Relaxed structures: CoIn5

In CoIn5, one Co atom in 4 was replaced by Ni or Cu. All runs used one cell of 24 atoms, in which the atoms and the lattice relaxed.

CoIn5 (I4/mcm), relaxed in r2SCAN (our DFT code):
{"group": "I4/mcm", "cell": {"a": 7.092, "c": 10.435}, "sites": [["Co", "4a", 0, 0, 0.25], ["In", "4c", 0, 0, 0], ["In", "16l", 0.1556, 0.3444, 0.1454]]}

CoIn5 (I4/mcm), relaxed in HSE06 (our DFT code):
{"group": "I4/mcm", "cell": {"a": 7.076, "c": 10.452}, "sites": [["Co", "4a", 0, 0, 0.25], ["In", "4c", 0, 0, 0], ["In", "16l", 0.1561, 0.3439, 0.1457]]}

CoIn5 (I4/mcm), relaxed in LDA (CP2K):
{"group": "I4/mcm", "cell": {"a": 6.851, "c": 10.589}, "sites": [["Co", "4a", 0, 0, 0.25], ["In", "4c", 0, 0, 0], ["In", "16l", 0.1554, 0.3446, 0.1441]]}

Ni substituting for Co in CoIn5 (I4/mcm), 1 in 4, relaxed in r2SCAN (our DFT code):
{"group": "P422", "cell": {"a": 6.978, "c": 10.756}, "sites": [["Co", "1a", 0, 0, 0], ["Co", "1c", 0.5, 0.5, 0], ["Co", "1d", 0.5, 0.5, 0.5], ["In", "2g", 0, 0, 0.2498], ["In", "2h", 0.5, 0.5, 0.2478], ["In", "8p", 0.1545, 0.3443, 0.8954], ["In", "8p", 0.1573, 0.3472, 0.6062], ["Ni", "1b", 0, 0, 0.5]]}

Ni substituting for Co in CoIn5 (I4/mcm), 1 in 4, relaxed in PBEsol (our DFT code):
{"group": "P422", "cell": {"a": 6.878, "c": 10.823}, "sites": [["Co", "1a", 0, 0, 0], ["Co", "1c", 0.5, 0.5, 0], ["Co", "1d", 0.5, 0.5, 0.5], ["In", "2g", 0, 0, 0.2498], ["In", "2h", 0.5, 0.5, 0.248], ["In", "8p", 0.1549, 0.3442, 0.8944], ["In", "8p", 0.1575, 0.347, 0.607], ["Ni", "1b", 0, 0, 0.5]]}

Ni substituting for Co in CoIn5 (I4/mcm), 1 in 4, relaxed in HSE06 (our DFT code):
{"group": "P422", "cell": {"a": 6.979, "c": 10.742}, "sites": [["Co", "1a", 0, 0, 0], ["Co", "1c", 0.5, 0.5, 0], ["Co", "1d", 0.5, 0.5, 0.5], ["In", "2g", 0, 0, 0.2491], ["In", "2h", 0.5, 0.5, 0.2475], ["In", "8p", 0.1551, 0.3436, 0.8958], ["In", "8p", 0.1578, 0.3466, 0.6063], ["Ni", "1b", 0, 0, 0.5]]}

Ni substituting for Co in CoIn5 (I4/mcm), 1 in 4, relaxed in LDA (CP2K):
{"group": "P422", "cell": {"a": 6.829, "c": 10.686}, "sites": [["Co", "1a", 0, 0, 0], ["Co", "1c", 0.5, 0.5, 0], ["Co", "1d", 0.5, 0.5, 0.5], ["In", "2g", 0, 0, 0.2501], ["In", "2h", 0.5, 0.5, 0.2481], ["In", "8p", 0.1544, 0.3445, 0.8946], ["In", "8p", 0.1569, 0.3472, 0.6067], ["Ni", "1b", 0, 0, 0.5]]}

Cu substituting for Co in CoIn5 (I4/mcm), 1 in 4, relaxed in r2SCAN (our DFT code):
{"group": "P422", "cell": {"a": 6.971, "c": 10.894}, "sites": [["Co", "1a", 0, 0, 0], ["Co", "1c", 0.5, 0.5, 0], ["Co", "1d", 0.5, 0.5, 0.5], ["Cu", "1b", 0, 0, 0.5], ["In", "2g", 0, 0, 0.247], ["In", "2h", 0.5, 0.5, 0.2444], ["In", "8p", 0.1535, 0.3451, 0.8965], ["In", "8p", 0.1605, 0.3522, 0.6078]]}

Cu substituting for Co in CoIn5 (I4/mcm), 1 in 4, relaxed in PBEsol (our DFT code):
{"group": "P422", "cell": {"a": 6.894, "c": 10.884}, "sites": [["Co", "1a", 0, 0, 0], ["Co", "1c", 0.5, 0.5, 0], ["Co", "1d", 0.5, 0.5, 0.5], ["Cu", "1b", 0, 0, 0.5], ["In", "2g", 0, 0, 0.2473], ["In", "2h", 0.5, 0.5, 0.2446], ["In", "8p", 0.1538, 0.3449, 0.8958], ["In", "8p", 0.1605, 0.3518, 0.6082]]}

Cu substituting for Co in CoIn5 (I4/mcm), 1 in 4, relaxed in HSE06 (our DFT code):
{"group": "P422", "cell": {"a": 6.957, "c": 10.948}, "sites": [["Co", "1a", 0, 0, 0], ["Co", "1c", 0.5, 0.5, 0], ["Co", "1d", 0.5, 0.5, 0.5], ["Cu", "1b", 0, 0, 0.5], ["In", "2g", 0, 0, 0.2455], ["In", "2h", 0.5, 0.5, 0.2435], ["In", "8p", 0.1543, 0.3447, 0.8969], ["In", "8p", 0.1615, 0.3523, 0.6083]]}

Cu substituting for Co in CoIn5 (I4/mcm), 1 in 4, relaxed in LDA (CP2K):
{"group": "P422", "cell": {"a": 6.848, "c": 10.752}, "sites": [["Co", "1a", 0, 0, 0], ["Co", "1c", 0.5, 0.5, 0], ["Co", "1d", 0.5, 0.5, 0.5], ["Cu", "1b", 0, 0, 0.5], ["In", "2g", 0, 0, 0.2474], ["In", "2h", 0.5, 0.5, 0.2449], ["In", "8p", 0.1536, 0.3451, 0.8958], ["In", "8p", 0.1599, 0.352, 0.6082]]}
